Relaxed structures: Cmcm YGe(001) on P63mc GaN(10-10)

3 cells of YGe(001) on 4 of GaN(10-10), with [310] along [2-42-3]; the film is strained by −0.8% and −3.0% in the plane and +1.3% along its normal. The learned potential PET-MAD placed the film on the substrate, for up to three pairs of terminations. DFT then relaxed up to 6 Å on each side of the interface, with the rest of the substrate held and the rest of the film rigid, and the same atoms of each slab alone.

The strained slab of Cmcm YGe(001) alone (18 Ge and 18 Y atoms), relaxed in r2SCAN+rVV10:
36
Lattice="6.3647 5.1828 0 -6.3647 5.1828 0 0 0 24" pbc="T T F"
Ge 0.002 3.066 6.939
Ge -2.12 8.248 6.939
Ge 2.123 8.248 6.939
Y -2.12 5.135 7.015
Y 2.123 5.135 7.015
Y 0.002 10.318 7.015
Y -2.12 2.297 8.993
Y 2.123 2.297 8.993
Ge -4.242 4.559 8.981
Ge 0.001 4.559 8.981
Ge 4.245 4.559 8.981
Y 0.002 7.48 8.993
Ge 0.002 2.84 11.014
Y -2.12 5.166 10.989
Y 2.123 5.166 10.989
Ge -2.12 8.023 11.014
Ge 2.123 8.023 11.014
Y 0.001 10.349 10.989
Y -2.12 2.33 12.993
Y 2.123 2.33 12.993
Ge -4.242 4.631 12.975
Ge 0.001 4.631 12.975
Ge 4.244 4.631 12.975
Y 0.002 7.513 12.993
Ge 0.001 2.88 15.029
Y -2.119 5.176 15.011
Y 2.124 5.176 15.011
Ge -2.12 8.063 15.029
Ge 2.123 8.063 15.029
Y 0.002 10.359 15.011
Y -2.119 2.351 17.011
Y 2.124 2.351 17.011
Ge -4.24 4.436 17.044
Ge 0.004 4.436 17.044
Ge 4.247 4.436 17.044
Y 0.002 7.534 17.011
